Relaxed structures: In0.625Ga0.375Sb/In0.25Al0.75Sb on In0.25Al0.75Sb(001)

Each layer is strained to the substrate's lattice, and an alloy is one quasirandom cell.

A superlattice of the two layers (Al17Ga7In24Sb48), relaxed in r2SCAN:
96
Lattice="8.8459 0 0 0 8.8459 0 0 0 38.207" pbc="T T T"
In 4.443 0.002 0.843
In 8.824 0.002 0.835
Ga 4.451 4.42 0.824
In 8.833 4.421 0.841
Sb 2.326 4.42 2.392
Sb 6.533 4.422 2.424
Sb 2.208 0.002 2.513
Sb 6.637 0.001 2.545
In 2.256 2.253 4.163
In 6.598 2.253 4.16
In 2.257 6.593 4.159
In 6.598 6.593 4.158
Sb 8.837 2.318 5.801
Sb 8.837 6.528 5.799
Sb 4.442 2.211 5.915
Sb 4.441 6.635 5.914
Ga 4.463 0 7.395
In 8.806 0 7.373
Ga 4.453 4.423 7.387
Ga 8.805 4.423 7.378
Sb 2.204 4.423 8.783
Sb 2.309 0 8.884
Sb 6.628 4.423 8.944
Sb 6.537 0 9.043
In 2.244 2.247 10.507
Ga 6.598 2.243 10.5
In 2.244 6.599 10.507
Ga 6.597 6.602 10.499
Sb 8.751 2.21 12.027
Sb 8.751 6.636 12.026
Sb 4.514 2.308 12.133
Sb 4.514 6.538 12.133
In 4.454 0 13.724
In 8.812 -0.001 13.724
Ga 4.465 4.423 13.708
In 8.823 4.423 13.718
Sb 2.326 4.423 15.263
Sb 6.535 4.422 15.318
Sb 2.212 0 15.385
Sb 6.633 0.001 15.443
In 2.257 2.253 17.035
In 2.258 6.593 17.035
In 6.596 2.254 17.053
In 6.596 6.592 17.051
Sb 8.845 2.322 18.681
Sb 8.843 6.523 18.683
Sb 4.432 2.216 18.805
Sb 4.434 6.63 18.808
In 8.811 0.001 20.241
Al 4.457 0.002 20.291
Al 4.45 4.421 20.303
Al 8.814 4.42 20.289
Sb 2.205 4.421 21.729
Sb 2.284 0.002 21.786
Sb 6.563 0.01 21.926
Sb 6.636 4.414 21.869
In 2.218 2.228 23.444
Al 6.625 2.224 23.434
In 2.219 6.619 23.437
Al 6.626 6.623 23.396
Sb 8.759 2.211 25.036
Sb 4.527 6.628 25.018
Sb 8.742 6.636 25.003
Sb 4.509 2.217 25.051
Al 4.463 4.437 26.52
Al 8.801 4.437 26.52
Al 4.465 8.831 26.526
Al 8.803 8.832 26.523
Sb 2.217 4.507 27.954
Sb 2.211 8.762 27.972
Sb 6.624 4.424 28.072
Sb 6.635 8.845 28.089
In 2.229 2.22 29.576
Al 6.621 2.221 29.576
Al 2.226 6.624 29.57
Al 6.623 6.625 29.578
Sb 8.75 2.286 31.133
Sb 4.436 6.636 31.113
Sb 8.837 6.561 31.052
Sb 4.522 2.208 31.194
Al 4.467 4.441 32.654
Al 8.796 4.444 32.663
Al 4.473 8.826 32.666
In 8.793 8.824 32.705
Sb 2.211 4.426 34.06
Sb 6.627 4.443 34.25
Sb 2.315 8.844 34.178
Sb 6.523 8.831 34.367
Al 6.599 2.248 35.808
In 2.245 2.251 35.803
In 2.245 6.596 35.809
Al 6.599 6.601 35.838
Sb 8.763 2.214 37.34
Sb 4.505 2.312 37.448
Sb 8.77 6.632 37.352
Sb 4.499 6.535 37.462
